Relaxed structures from a DFT study of an adlayer of acac on Rh(111)

They can include metastable forms and reference structures, such as a clean host or a free molecule. Learned potentials proposed many of the starting structures, and made any amorphous part.

A slab (C5H7O2Rh100), relaxed in rev-vdW-DF2 with the first 50 atoms held:
114
Lattice="13.4753 0 0 -6.7377 11.67 0 0 0 27.5" pbc="T T F"
Rh 0 1.556 6
Rh 2.695 1.556 6
Rh 5.39 1.556 6
Rh 8.085 1.556 6
Rh 10.78 1.556 6
Rh -1.347 3.89 6
Rh 1.348 3.89 6
Rh 4.043 3.89 6
Rh 6.738 3.89 6
Rh 9.433 3.89 6
Rh -2.695 6.224 6
Rh 0 6.224 6
Rh 2.695 6.224 6
Rh 5.39 6.224 6
Rh 8.085 6.224 6
Rh -4.043 8.558 6
Rh -1.347 8.558 6
Rh 1.348 8.558 6
Rh 4.043 8.558 6
Rh 6.738 8.558 6
Rh -5.39 10.892 6
Rh -2.695 10.892 6
Rh 0 10.892 6
Rh 2.695 10.892 6
Rh 5.39 10.892 6
Rh 1.348 0.778 8.2
Rh 4.043 0.778 8.2
Rh 6.738 0.778 8.2
Rh 9.433 0.778 8.2
Rh 12.128 0.778 8.2
Rh 0 3.112 8.2
Rh 2.695 3.112 8.2
Rh 5.39 3.112 8.2
Rh 8.085 3.112 8.2
Rh 10.78 3.112 8.2
Rh -1.347 5.446 8.2
Rh 1.348 5.446 8.2
Rh 4.043 5.446 8.2
Rh 6.738 5.446 8.2
Rh 9.433 5.446 8.2
Rh -2.695 7.78 8.2
Rh 0 7.78 8.2
Rh 2.695 7.78 8.2
Rh 5.39 7.78 8.2
Rh 8.085 7.78 8.2
Rh -4.043 10.114 8.2
Rh -1.347 10.114 8.2
Rh 1.348 10.114 8.2
Rh 4.043 10.114 8.2
Rh 6.738 10.114 8.2
Rh 2.694 0.001 10.358
Rh 5.391 0.004 10.357
Rh 8.09 0.007 10.358
Rh 10.779 0.018 10.389
Rh 13.472 0 10.357
Rh 1.342 2.333 10.355
Rh 4.043 2.338 10.357
Rh 6.743 2.34 10.358
Rh 9.438 2.342 10.376
Rh 12.111 2.324 10.371
Rh -2.691 4.662 10.361
Rh -0.004 4.662 10.356
Rh 2.692 4.67 10.359
Rh 5.397 4.67 10.36
Rh 8.11 4.653 10.395
Rh -4.025 6.986 10.393
Rh -1.346 6.997 10.352
Rh 1.319 6.985 10.402
Rh 4.037 6.999 10.36
Rh 6.749 6.994 10.361
Rh -5.389 9.333 10.355
Rh -2.695 9.336 10.358
Rh 0.001 9.337 10.355
Rh 2.695 9.336 10.356
Rh 5.388 9.337 10.357
Rh 0.024 1.549 12.52
Rh 8.058 1.546 12.519
Rh 2.7 1.557 12.526
Rh 5.387 1.561 12.525
Rh -1.316 3.871 12.541
Rh 1.378 3.882 12.52
Rh 4.052 3.896 12.532
Rh 6.727 3.896 12.532
Rh 2.694 6.223 12.534
Rh 5.388 6.227 12.53
Rh 8.08 6.235 12.53
Rh -4.054 8.582 12.525
Rh -1.338 8.612 12.518
Rh 1.355 8.572 12.53
Rh 4.046 8.555 12.528
Rh 6.737 8.56 12.528
Rh -5.387 10.892 12.53
Rh -2.697 10.904 12.526
Rh 0.004 10.9 12.527
Rh 2.69 10.874 12.527
Rh 5.402 10.873 12.525
Rh 10.793 1.543 12.598
Rh -0.01 6.234 12.609
Rh -2.692 6.304 12.556
Rh 9.443 3.897 12.707
O -1.469 5.899 14.252
C -1.677 4.549 14.495
O 10.544 1.845 14.606
C 10.341 4.248 14.65
C 9.821 2.922 14.835
H 9.762 5.061 15.108
H 7.985 1.863 15.23
H 0.326 4.207 15.228
C -0.712 3.959 15.499
C 8.565 2.706 15.641
H -0.825 2.869 15.552
H 7.934 3.603 15.673
H -0.921 4.391 16.495
H 8.858 2.433 16.67

A slab (C5H7O2Rh100), relaxed in rev-vdW-DF2 with the first 50 atoms held:
114
Lattice="13.4753 0 0 -6.7377 11.67 0 0 0 27.5" pbc="T T F"
Rh 0 1.556 6
Rh 2.695 1.556 6
Rh 5.39 1.556 6
Rh 8.085 1.556 6
Rh 10.78 1.556 6
Rh -1.347 3.89 6
Rh 1.348 3.89 6
Rh 4.043 3.89 6
Rh 6.738 3.89 6
Rh 9.433 3.89 6
Rh -2.695 6.224 6
Rh 0 6.224 6
Rh 2.695 6.224 6
Rh 5.39 6.224 6
Rh 8.085 6.224 6
Rh -4.043 8.558 6
Rh -1.347 8.558 6
Rh 1.348 8.558 6
Rh 4.043 8.558 6
Rh 6.738 8.558 6
Rh -5.39 10.892 6
Rh -2.695 10.892 6
Rh 0 10.892 6
Rh 2.695 10.892 6
Rh 5.39 10.892 6
Rh 1.348 0.778 8.2
Rh 4.043 0.778 8.2
Rh 6.738 0.778 8.2
Rh 9.433 0.778 8.2
Rh 12.128 0.778 8.2
Rh 0 3.112 8.2
Rh 2.695 3.112 8.2
Rh 5.39 3.112 8.2
Rh 8.085 3.112 8.2
Rh 10.78 3.112 8.2
Rh -1.347 5.446 8.2
Rh 1.348 5.446 8.2
Rh 4.043 5.446 8.2
Rh 6.738 5.446 8.2
Rh 9.433 5.446 8.2
Rh -2.695 7.78 8.2
Rh 0 7.78 8.2
Rh 2.695 7.78 8.2
Rh 5.39 7.78 8.2
Rh 8.085 7.78 8.2
Rh -4.043 10.114 8.2
Rh -1.347 10.114 8.2
Rh 1.348 10.114 8.2
Rh 4.043 10.114 8.2
Rh 6.738 10.114 8.2
Rh -1.337 2.332 10.357
Rh 1.367 2.321 10.394
Rh 4.024 2.323 10.382
Rh 6.732 2.33 10.353
Rh 9.436 2.334 10.354
Rh -2.692 4.677 10.358
Rh 0.002 4.668 10.362
Rh 2.694 4.666 10.361
Rh 5.389 4.663 10.36
Rh 8.091 4.673 10.357
Rh -4.039 7.02 10.373
Rh -1.348 7.024 10.388
Rh 1.344 7.003 10.361
Rh 4.042 7.001 10.359
Rh 6.739 7.002 10.355
Rh -5.385 9.336 10.358
Rh -2.7 9.335 10.354
Rh -0.024 9.328 10.394
Rh 2.688 9.334 10.361
Rh 5.392 9.336 10.36
Rh -6.725 11.661 10.379
Rh -4.045 11.667 10.353
Rh -1.363 11.66 10.374
Rh 1.34 11.663 10.355
Rh 4.044 11.668 10.356
Rh -0.013 1.563 12.53
Rh 5.437 1.592 12.514
Rh 8.099 1.559 12.524
Rh 10.783 1.554 12.525
Rh -1.346 3.881 12.527
Rh 1.348 3.901 12.531
Rh 4.052 3.909 12.531
Rh 6.753 3.899 12.526
Rh 9.435 3.882 12.526
Rh -2.694 6.189 12.525
Rh 0.012 6.211 12.532
Rh 2.699 6.227 12.53
Rh 5.389 6.219 12.528
Rh 8.079 6.216 12.528
Rh 6.724 8.536 12.523
Rh 1.359 8.556 12.53
Rh 4.039 8.556 12.53
Rh -5.445 10.883 12.537
Rh 0.03 10.906 12.524
Rh 2.702 10.893 12.528
Rh 5.376 10.889 12.531
Rh 2.709 1.559 12.635
Rh -4.041 8.524 12.595
Rh -1.354 8.554 12.625
Rh -2.668 10.948 12.576
C -3.772 10.283 14.381
O 3.072 1.004 14.576
O -2.033 8.591 14.568
C -3.328 8.893 14.646
H -4.862 10.454 14.57
C -3.002 11.522 14.643
H 5.594 0.699 15.303
H -3.934 6.994 15.47
H -1.247 10.586 15.512
C -4.12 8.065 15.632
H 8.276 8.261 15.557
C -1.805 11.527 15.559
H 4.575 0.017 16.592
H -3.786 8.321 16.654

A slab (C5H7O2Rh100), relaxed in rev-vdW-DF2 with the first 50 atoms held:
114
Lattice="13.4753 0 0 -6.7377 11.67 0 0 0 27.5" pbc="T T F"
Rh 0 1.556 6
Rh 2.695 1.556 6
Rh 5.39 1.556 6
Rh 8.085 1.556 6
Rh 10.78 1.556 6
Rh -1.347 3.89 6
Rh 1.348 3.89 6
Rh 4.043 3.89 6
Rh 6.738 3.89 6
Rh 9.433 3.89 6
Rh -2.695 6.224 6
Rh 0 6.224 6
Rh 2.695 6.224 6
Rh 5.39 6.224 6
Rh 8.085 6.224 6
Rh -4.043 8.558 6
Rh -1.347 8.558 6
Rh 1.348 8.558 6
Rh 4.043 8.558 6
Rh 6.738 8.558 6
Rh -5.39 10.892 6
Rh -2.695 10.892 6
Rh 0 10.892 6
Rh 2.695 10.892 6
Rh 5.39 10.892 6
Rh 1.348 0.778 8.2
Rh 4.043 0.778 8.2
Rh 6.738 0.778 8.2
Rh 9.433 0.778 8.2
Rh 12.128 0.778 8.2
Rh 0 3.112 8.2
Rh 2.695 3.112 8.2
Rh 5.39 3.112 8.2
Rh 8.085 3.112 8.2
Rh 10.78 3.112 8.2
Rh -1.347 5.446 8.2
Rh 1.348 5.446 8.2
Rh 4.043 5.446 8.2
Rh 6.738 5.446 8.2
Rh 9.433 5.446 8.2
Rh -2.695 7.78 8.2
Rh 0 7.78 8.2
Rh 2.695 7.78 8.2
Rh 5.39 7.78 8.2
Rh 8.085 7.78 8.2
Rh -4.043 10.114 8.2
Rh -1.347 10.114 8.2
Rh 1.348 10.114 8.2
Rh 4.043 10.114 8.2
Rh 6.738 10.114 8.2
Rh 2.692 0.005 10.356
Rh 5.39 0.004 10.357
Rh 8.089 0.001 10.355
Rh 10.781 0.004 10.358
Rh 13.471 0.003 10.356
Rh -1.348 2.34 10.367
Rh 1.343 2.336 10.359
Rh 4.042 2.337 10.358
Rh 6.742 2.336 10.358
Rh 9.436 2.331 10.351
Rh -0.02 4.657 10.38
Rh 2.687 4.667 10.361
Rh 5.394 4.668 10.361
Rh 8.099 4.656 10.373
Rh 10.78 4.662 10.364
Rh -4.024 6.987 10.393
Rh -1.367 6.987 10.389
Rh 1.317 6.986 10.395
Rh 4.044 6.997 10.36
Rh 6.77 6.985 10.401
Rh -5.39 9.336 10.355
Rh -2.696 9.339 10.354
Rh -0.001 9.336 10.351
Rh 2.694 9.329 10.353
Rh 5.392 9.33 10.355
Rh 8.081 1.55 12.524
Rh 10.777 1.519 12.515
Rh 0.004 1.553 12.527
Rh 2.697 1.562 12.526
Rh 5.388 1.561 12.526
Rh 1.37 3.879 12.523
Rh 4.04 3.899 12.531
Rh 6.709 3.877 12.525
Rh 2.692 6.229 12.53
Rh 5.396 6.227 12.534
Rh -4.054 8.633 12.52
Rh -1.333 8.636 12.516
Rh 1.36 8.58 12.526
Rh 4.045 8.561 12.526
Rh 6.731 8.578 12.527
Rh -5.399 10.91 12.529
Rh -2.695 10.92 12.528
Rh 0.008 10.908 12.528
Rh 2.694 10.886 12.528
Rh 5.39 10.885 12.528
Rh 9.408 3.856 12.584
Rh 8.083 6.245 12.597
Rh -2.682 6.348 12.615
Rh 0.011 6.254 12.578
Rh -1.362 3.849 12.655
O 9.418 5.94 14.283
O -1.215 6.034 14.311
C 10.912 4.031 14.637
C 9.562 4.607 14.553
C -1.286 4.715 14.621
H 10.933 3.056 15.131
H 0.803 4.51 15.113
H 7.512 4.347 15.17
C 8.522 4.062 15.505
C -0.18 4.215 15.517
H 8.577 2.966 15.573
H -0.211 3.122 15.621
H 8.685 4.494 16.509
H -0.288 4.677 16.514

A slab (C5H7O2Rh100), relaxed in rev-vdW-DF2 with the first 50 atoms held:
114
Lattice="13.4753 0 0 -6.7377 11.67 0 0 0 27.5" pbc="T T F"
Rh 0 1.556 6
Rh 2.695 1.556 6
Rh 5.39 1.556 6
Rh 8.085 1.556 6
Rh 10.78 1.556 6
Rh -1.347 3.89 6
Rh 1.348 3.89 6
Rh 4.043 3.89 6
Rh 6.738 3.89 6
Rh 9.433 3.89 6
Rh -2.695 6.224 6
Rh 0 6.224 6
Rh 2.695 6.224 6
Rh 5.39 6.224 6
Rh 8.085 6.224 6
Rh -4.043 8.558 6
Rh -1.347 8.558 6
Rh 1.348 8.558 6
Rh 4.043 8.558 6
Rh 6.738 8.558 6
Rh -5.39 10.892 6
Rh -2.695 10.892 6
Rh 0 10.892 6
Rh 2.695 10.892 6
Rh 5.39 10.892 6
Rh 1.348 0.778 8.2
Rh 4.043 0.778 8.2
Rh 6.738 0.778 8.2
Rh 9.433 0.778 8.2
Rh 12.128 0.778 8.2
Rh 0 3.112 8.2
Rh 2.695 3.112 8.2
Rh 5.39 3.112 8.2
Rh 8.085 3.112 8.2
Rh 10.78 3.112 8.2
Rh -1.347 5.446 8.2
Rh 1.348 5.446 8.2
Rh 4.043 5.446 8.2
Rh 6.738 5.446 8.2
Rh 9.433 5.446 8.2
Rh -2.695 7.78 8.2
Rh 0 7.78 8.2
Rh 2.695 7.78 8.2
Rh 5.39 7.78 8.2
Rh 8.085 7.78 8.2
Rh -4.043 10.114 8.2
Rh -1.347 10.114 8.2
Rh 1.348 10.114 8.2
Rh 4.043 10.114 8.2
Rh 6.738 10.114 8.2
Rh 8.079 9.336 10.34
Rh -1.344 2.328 10.36
Rh 1.345 2.33 10.361
Rh 4.044 2.335 10.355
Rh 6.742 2.336 10.355
Rh 9.44 2.331 10.36
Rh -2.695 4.675 10.362
Rh 0.001 4.669 10.358
Rh 2.697 4.671 10.358
Rh 5.392 4.676 10.357
Rh 8.088 4.673 10.357
Rh -4.046 7.022 10.388
Rh -1.35 7.006 10.362
Rh 1.35 7.004 10.358
Rh 4.045 7.018 10.384
Rh 6.739 7.003 10.354
Rh -2.705 9.333 10.374
Rh 0.004 9.336 10.359
Rh 2.714 9.329 10.382
Rh 5.39 9.338 10.37
Rh -4.049 11.669 10.364
Rh -1.351 11.669 10.352
Rh 1.36 11.666 10.358
Rh 4.064 11.659 10.384
Rh 6.743 11.659 10.396
Rh 0.001 1.574 12.533
Rh 2.709 1.577 12.527
Rh 5.4 1.563 12.525
Rh 8.086 1.562 12.525
Rh 10.787 1.572 12.529
Rh -1.346 3.897 12.53
Rh 1.348 3.893 12.531
Rh 4.045 3.885 12.528
Rh 6.74 3.885 12.528
Rh 9.438 3.884 12.532
Rh -2.697 6.235 12.532
Rh -0.003 6.222 12.528
Rh 2.682 6.207 12.527
Rh 5.389 6.199 12.523
Rh 8.085 6.194 12.523
Rh 6.716 8.521 12.548
Rh -1.342 8.56 12.528
Rh 1.324 8.554 12.528
Rh -5.352 10.913 12.547
Rh -2.659 10.92 12.514
Rh 0.002 10.897 12.524
Rh 2.674 10.914 12.516
Rh -4.075 8.566 12.611
Rh 4.027 8.554 12.61
Rh 5.394 10.88 12.712
O -5.031 9.695 14.262
C 7.172 9.182 14.492
O 4.198 8.898 14.618
C 6.174 10.287 14.655
C 4.765 10.068 14.839
H 6.586 11.197 15.111
H 7.895 7.281 15.227
H 2.92 11.107 15.247
C 7.156 8.051 15.497
H 6.159 7.595 15.555
C 3.946 11.043 15.646
H 11.131 0.375 15.667
H 7.425 8.453 16.492
H 3.874 10.658 16.679

A slab (C5H7O2Rh100), relaxed in rev-vdW-DF2 with the first 50 atoms held:
114
Lattice="13.4753 0 0 -6.7377 11.67 0 0 0 27.5" pbc="T T F"
Rh 0 1.556 6
Rh 2.695 1.556 6
Rh 5.39 1.556 6
Rh 8.085 1.556 6
Rh 10.78 1.556 6
Rh -1.347 3.89 6
Rh 1.348 3.89 6
Rh 4.043 3.89 6
Rh 6.738 3.89 6
Rh 9.433 3.89 6
Rh -2.695 6.224 6
Rh 0 6.224 6
Rh 2.695 6.224 6
Rh 5.39 6.224 6
Rh 8.085 6.224 6
Rh -4.043 8.558 6
Rh -1.347 8.558 6
Rh 1.348 8.558 6
Rh 4.043 8.558 6
Rh 6.738 8.558 6
Rh -5.39 10.892 6
Rh -2.695 10.892 6
Rh 0 10.892 6
Rh 2.695 10.892 6
Rh 5.39 10.892 6
Rh 1.348 0.778 8.2
Rh 4.043 0.778 8.2
Rh 6.738 0.778 8.2
Rh 9.433 0.778 8.2
Rh 12.128 0.778 8.2
Rh 0 3.112 8.2
Rh 2.695 3.112 8.2
Rh 5.39 3.112 8.2
Rh 8.085 3.112 8.2
Rh 10.78 3.112 8.2
Rh -1.347 5.446 8.2
Rh 1.348 5.446 8.2
Rh 4.043 5.446 8.2
Rh 6.738 5.446 8.2
Rh 9.433 5.446 8.2
Rh -2.695 7.78 8.2
Rh 0 7.78 8.2
Rh 2.695 7.78 8.2
Rh 5.39 7.78 8.2
Rh 8.085 7.78 8.2
Rh -4.043 10.114 8.2
Rh -1.347 10.114 8.2
Rh 1.348 10.114 8.2
Rh 4.043 10.114 8.2
Rh 6.738 10.114 8.2
Rh 0 0.004 10.358
Rh 2.699 0.002 10.358
Rh 8.084 0.007 10.368
Rh 10.775 0.002 10.359
Rh 1.352 2.334 10.361
Rh 4.057 2.322 10.373
Rh 6.737 2.328 10.363
Rh 9.413 2.323 10.38
Rh 12.119 2.333 10.361
Rh 0.001 4.663 10.36
Rh 2.728 4.651 10.402
Rh 5.409 4.654 10.393
Rh 8.066 4.653 10.389
Rh 10.75 4.652 10.394
Rh -4.043 7.002 10.351
Rh -1.348 6.995 10.353
Rh 1.35 6.996 10.355
Rh 4.043 7.001 10.355
Rh 6.737 7.005 10.354
Rh -5.39 9.34 10.357
Rh -2.691 9.337 10.355
Rh 0.001 9.34 10.358
Rh 2.691 9.339 10.356
Rh 5.387 9.341 10.356
Rh -1.344 11.667 10.351
Rh 2.667 1.543 12.525
Rh 10.803 1.545 12.523
Rh -0.002 1.565 12.531
Rh -1.35 3.895 12.53
Rh 1.354 3.893 12.534
Rh -2.682 6.246 12.526
Rh 0.003 6.227 12.526
Rh 2.689 6.244 12.527
Rh 5.379 6.298 12.52
Rh 8.1 6.303 12.516
Rh -4.035 8.574 12.528
Rh -1.348 8.553 12.527
Rh 1.348 8.551 12.528
Rh 4.035 8.576 12.529
Rh 6.738 8.586 12.528
Rh -5.392 10.897 12.526
Rh -2.699 10.886 12.524
Rh -0.002 10.855 12.515
Rh 2.699 10.889 12.527
Rh 5.392 10.898 12.526
Rh 5.365 1.522 12.584
Rh 4.041 3.911 12.598
Rh 9.445 3.921 12.576
Rh 6.751 4.014 12.615
Rh 8.071 1.515 12.656
O 5.378 3.604 14.283
O 8.22 3.704 14.311
C 6.877 1.698 14.637
C 5.525 2.271 14.554
C 8.152 2.385 14.622
H 6.9 0.723 15.13
H 10.242 2.183 15.109
H 3.477 2.004 15.173
C 4.488 1.723 15.507
C 9.261 1.887 15.516
H 4.548 0.628 15.575
H 9.231 0.794 15.621
H 4.651 2.155 16.51
H 9.154 2.349 16.513

A slab (C20H28O8Rh100), relaxed in rev-vdW-DF2 with the first 50 atoms held:
156
Lattice="13.4753 0 0 -6.7377 11.67 0 0 0 27.5" pbc="T T F"
Rh 0 1.556 6
Rh 2.695 1.556 6
Rh 5.39 1.556 6
Rh 8.085 1.556 6
Rh 10.78 1.556 6
Rh -1.347 3.89 6
Rh 1.348 3.89 6
Rh 4.043 3.89 6
Rh 6.738 3.89 6
Rh 9.433 3.89 6
Rh -2.695 6.224 6
Rh 0 6.224 6
Rh 2.695 6.224 6
Rh 5.39 6.224 6
Rh 8.085 6.224 6
Rh -4.043 8.558 6
Rh -1.347 8.558 6
Rh 1.348 8.558 6
Rh 4.043 8.558 6
Rh 6.738 8.558 6
Rh -5.39 10.892 6
Rh -2.695 10.892 6
Rh 0 10.892 6
Rh 2.695 10.892 6
Rh 5.39 10.892 6
Rh 1.348 0.778 8.2
Rh 4.043 0.778 8.2
Rh 6.738 0.778 8.2
Rh 9.433 0.778 8.2
Rh 12.128 0.778 8.2
Rh 0 3.112 8.2
Rh 2.695 3.112 8.2
Rh 5.39 3.112 8.2
Rh 8.085 3.112 8.2
Rh 10.78 3.112 8.2
Rh -1.347 5.446 8.2
Rh 1.348 5.446 8.2
Rh 4.043 5.446 8.2
Rh 6.738 5.446 8.2
Rh 9.433 5.446 8.2
Rh -2.695 7.78 8.2
Rh 0 7.78 8.2
Rh 2.695 7.78 8.2
Rh 5.39 7.78 8.2
Rh 8.085 7.78 8.2
Rh -4.043 10.114 8.2
Rh -1.347 10.114 8.2
Rh 1.348 10.114 8.2
Rh 4.043 10.114 8.2
Rh 6.738 10.114 8.2
Rh 10.775 0.001 10.345
Rh 9.419 2.328 10.347
Rh -0.002 4.671 10.348
Rh 6.746 7.005 10.348
Rh 1.346 11.662 10.346
Rh 13.459 0.003 10.365
Rh 1.353 2.336 10.357
Rh 4.023 2.332 10.374
Rh 6.717 2.309 10.402
Rh -1.361 2.361 10.407
Rh 2.699 4.698 10.379
Rh 5.39 4.673 10.372
Rh 8.097 4.671 10.404
Rh 10.759 4.659 10.374
Rh -4.038 7.014 10.449
Rh -1.342 6.991 10.357
Rh 1.371 7.014 10.391
Rh 4.055 7.013 10.354
Rh -2.679 9.32 10.367
Rh -0.001 9.323 10.365
Rh 2.694 9.332 10.414
Rh 8.077 9.339 10.389
Rh 5.385 9.358 10.388
Rh -4.052 11.665 10.352
Rh -1.374 11.665 10.387
Rh 0.017 1.597 12.489
Rh 6.705 3.848 12.509
Rh 1.362 3.885 12.508
Rh 4.037 3.894 12.509
Rh -2.737 6.165 12.549
Rh 0.036 6.2 12.539
Rh 6.744 8.586 12.512
Rh -2.647 10.835 12.51
Rh 0.006 10.895 12.491
Rh 2.673 10.865 12.527
Rh 5.358 1.515 12.621
Rh 8.055 1.543 12.601
Rh 10.819 1.543 12.578
Rh 9.397 3.837 12.594
Rh -1.341 3.913 12.588
Rh 2.73 6.223 12.627
Rh 5.444 6.168 12.594
Rh 8.074 6.222 12.601
Rh -4.01 8.568 12.575
Rh 1.333 8.558 12.59
Rh 4.021 8.56 12.595
Rh -5.41 10.891 12.592
Rh 5.393 10.925 12.605
Rh 2.661 1.559 12.662
Rh -1.334 8.503 12.671
O -1.798 5.307 14.252
C 5.467 7.476 14.328
O -3.49 10.037 14.272
C 9.75 0.924 14.388
O 4.675 1.065 14.55
C -0.741 6.178 14.488
H 6.12 8.384 14.46
C 2.252 0.58 14.631
C 11.202 1.005 14.646
O 9.112 3.268 14.551
O 7.543 6.296 14.577
O 3.185 6.713 14.59
C -1.236 7.581 14.635
O 0.905 8.686 14.598
C -4.596 10.783 14.565
O 5.164 11.539 14.582
H 2.629 11.558 14.567
C 3.41 1.462 14.704
C 8.752 1.99 14.653
C 6.226 6.263 14.692
C 4.042 7.731 14.659
C -0.38 8.705 14.868
H 3.787 3.564 15.001
H 1.353 1.017 15.079
H -2.244 7.655 15.066
H -0.687 10.813 15.232
H -0.658 2.265 15.292
H 0.544 4.634 15.255
H 7.931 9.05 15.408
H 6.764 2.237 15.488
C 3.239 2.741 15.492
H 11.2 2.989 15.536
H 6.028 4.28 15.489
C 0.241 5.66 15.513
C 11.772 2.054 15.567
H 2.186 3.038 15.586
H 1.136 6.293 15.56
H 4.435 9.624 15.639
C -5.483 10.131 15.603
H 6.988 10.577 15.612
C 7.701 1.707 15.7
C 5.708 5.304 15.727
C 3.77 8.755 15.736
H 2.722 9.076 15.702
C -0.834 9.845 15.738
H 7.481 0.634 15.768
H 4.618 5.351 15.817
H -1.893 9.764 16.008
H 3.672 2.603 16.499
H -0.252 5.639 16.504
H 11.764 1.648 16.595
H -0.212 9.836 16.649
H -5.024 10.269 16.601
H 8.089 2.051 16.676
H 6.172 5.578 16.691
H 3.955 8.274 16.715

A slab (C20H28O8Rh100), relaxed in rev-vdW-DF2 with the first 50 atoms held:
156
Lattice="13.4753 0 0 -6.7377 11.67 0 0 0 27.5" pbc="T T F"
Rh 0 1.556 6
Rh 2.695 1.556 6
Rh 5.39 1.556 6
Rh 8.085 1.556 6
Rh 10.78 1.556 6
Rh -1.347 3.89 6
Rh 1.348 3.89 6
Rh 4.043 3.89 6
Rh 6.738 3.89 6
Rh 9.433 3.89 6
Rh -2.695 6.224 6
Rh 0 6.224 6
Rh 2.695 6.224 6
Rh 5.39 6.224 6
Rh 8.085 6.224 6
Rh -4.043 8.558 6
Rh -1.347 8.558 6
Rh 1.348 8.558 6
Rh 4.043 8.558 6
Rh 6.738 8.558 6
Rh -5.39 10.892 6
Rh -2.695 10.892 6
Rh 0 10.892 6
Rh 2.695 10.892 6
Rh 5.39 10.892 6
Rh 1.348 0.778 8.2
Rh 4.043 0.778 8.2
Rh 6.738 0.778 8.2
Rh 9.433 0.778 8.2
Rh 12.128 0.778 8.2
Rh 0 3.112 8.2
Rh 2.695 3.112 8.2
Rh 5.39 3.112 8.2
Rh 8.085 3.112 8.2
Rh 10.78 3.112 8.2
Rh -1.347 5.446 8.2
Rh 1.348 5.446 8.2
Rh 4.043 5.446 8.2
Rh 6.738 5.446 8.2
Rh 9.433 5.446 8.2
Rh -2.695 7.78 8.2
Rh 0 7.78 8.2
Rh 2.695 7.78 8.2
Rh 5.39 7.78 8.2
Rh 8.085 7.78 8.2
Rh -4.043 10.114 8.2
Rh -1.347 10.114 8.2
Rh 1.348 10.114 8.2
Rh 4.043 10.114 8.2
Rh 6.738 10.114 8.2
Rh 9.431 2.336 10.348
Rh -1.347 7.004 10.336
Rh 6.736 6.996 10.332
Rh 0.006 9.329 10.344
Rh 0.008 0.02 10.385
Rh 2.704 0.015 10.399
Rh 8.089 0.013 10.39
Rh 10.78 0.007 10.37
Rh 1.357 2.344 10.355
Rh 4.03 2.344 10.366
Rh 6.734 2.333 10.352
Rh 12.12 2.33 10.355
Rh 5.405 4.648 10.416
Rh -2.667 4.653 10.388
Rh 0.01 4.676 10.368
Rh 2.715 4.681 10.393
Rh 8.096 4.683 10.396
Rh -4.037 6.994 10.406
Rh 1.355 6.99 10.401
Rh 4.04 7.011 10.37
Rh -5.378 9.334 10.379
Rh -2.702 9.339 10.36
Rh 5.403 9.335 10.387
Rh 2.71 9.355 10.41
Rh -1.368 11.663 10.369
Rh -0.045 1.524 12.537
Rh 5.352 1.541 12.494
Rh 7.997 1.521 12.53
Rh -1.327 3.851 12.546
Rh 1.35 3.916 12.547
Rh -2.695 6.19 12.518
Rh 5.356 6.213 12.546
Rh 1.328 8.585 12.498
Rh 6.752 8.562 12.529
Rh -5.418 10.908 12.506
Rh -0.033 10.876 12.504
Rh 5.389 10.878 12.513
Rh 10.754 1.558 12.635
Rh 4.021 3.902 12.569
Rh 6.734 3.85 12.584
Rh 9.421 3.901 12.562
Rh 8.028 6.243 12.585
Rh -0.05 6.278 12.583
Rh 2.663 6.271 12.605
Rh -1.347 8.589 12.57
Rh -2.711 10.891 12.603
Rh 2.658 10.92 12.597
Rh 2.676 1.571 12.682
Rh -4.018 8.578 12.686
Rh 4.048 8.577 12.729
O -0.241 2.7 14.27
O 7.767 2.716 14.306
O -1.568 6.47 14.275
O 7.112 7.299 14.267
O 9.243 0.056 14.516
C 1.012 3.234 14.512
C 9.011 3.232 14.549
C 5.812 6.83 14.491
C -1.757 7.832 14.499
C 10.173 2.327 14.626
O 3.921 3.648 14.597
O 2.804 6.712 14.615
C 4.868 7.978 14.642
C -3.209 8.159 14.643
O -2.921 10.551 14.615
C 10.268 0.886 14.702
C 2.051 2.159 14.665
C -3.691 9.496 14.825
C 3.423 2.493 14.928
C 3.458 7.831 14.867
H 11.048 2.831 15.047
H 5.034 11.037 15.029
H -3.825 7.358 15.073
H 5.328 8.863 15.103
H 1.685 1.247 15.156
H 8.366 5.19 15.231
H -5.513 10.589 15.205
H 6.249 4.847 15.291
H 0.172 5.045 15.334
H 1.864 9.236 15.298
H 0.198 7.977 15.358
C 11.43 0.314 15.488
H 12.275 1.011 15.536
H 5.335 1.685 15.481
C 9.049 4.386 15.532
C -0.808 8.37 15.545
H -0.792 9.468 15.546
C 0.972 4.324 15.558
H 10.066 4.798 15.601
H 1.926 4.86 15.616
C 5.731 5.773 15.57
C -4.928 9.763 15.646
H 7.912 8.873 15.725
C 4.287 1.653 15.822
H 4.684 5.521 15.769
C 2.752 8.803 15.777
H 3.944 0.615 15.877
H 3.403 9.628 16.079
H 11.082 0.088 16.512
H 0.756 3.857 16.539
H 8.741 4.02 16.529
H 6.194 6.181 16.489
H -1.137 8.018 16.543
H 2.424 8.246 16.672
H -4.606 10.079 16.654
H 4.256 2.109 16.829
